Relaxed point defects in InAl4N5 (Cmc21)

Each is one defect in a periodic cell, named by the atoms that it adds and removes. Nearby atoms may have rearranged, and its site needn't be the most stable one. Unless it was free, the lattice is the bulk crystal's, which may come from another functional.

One interstitial H atom (Al16HIn4N20, net moment 1 μB), relaxed in r2SCAN with the lattice free:
41
Lattice="0.0005 -5.5609 -5.1216 -0.0007 5.5446 -5.1037 8.0513 8.3283 0.0135" pbc="T T T"
N 3.227 1.912 -8.306
N 4.842 4.692 -8.298
N 6.234 7.526 -8.33
N 0.001 1.663 -8.082
Al 1.721 0.942 -7.673
Al 3.307 3.71 -7.66
Al 4.801 6.511 -7.671
Al 6.33 9.272 -7.66
In 0.005 -1.742 -7.63
N 1.841 0.907 -5.785
N 6.239 3.687 -5.766
N 1.822 6.461 -5.763
N 6.224 9.233 -5.772
N 4.835 0.933 -5.737
N 3.233 3.709 -5.734
N 4.828 6.489 -5.743
N 0.006 3.991 -5.557
N 0.005 -1.512 -5.389
In 0.006 1.885 -5.277
In 0.006 -3.681 -5.175
Al 1.75 -0.848 -5.088
Al 3.292 1.896 -5.116
Al 6.351 1.919 -5.105
Al 1.714 4.694 -5.099
Al 4.772 4.677 -5.109
Al 3.284 7.452 -5.109
Al 6.311 7.48 -5.073
Al 4.777 10.225 -5.107
H 0.014 0.315 -3.666
N 1.884 -0.846 -3.2
N 0.012 1.226 -3.185
N 3.24 1.922 -3.189
N 4.819 4.695 -3.187
N 1.83 4.755 -3.219
N 6.178 7.482 -3.184
In 0.005 -1.749 -2.637
Al 3.271 3.738 -2.562
Al 1.79 0.908 -2.534
Al 4.748 6.491 -2.543
Al 6.288 9.238 -2.52
N 3.23 3.72 -0.633
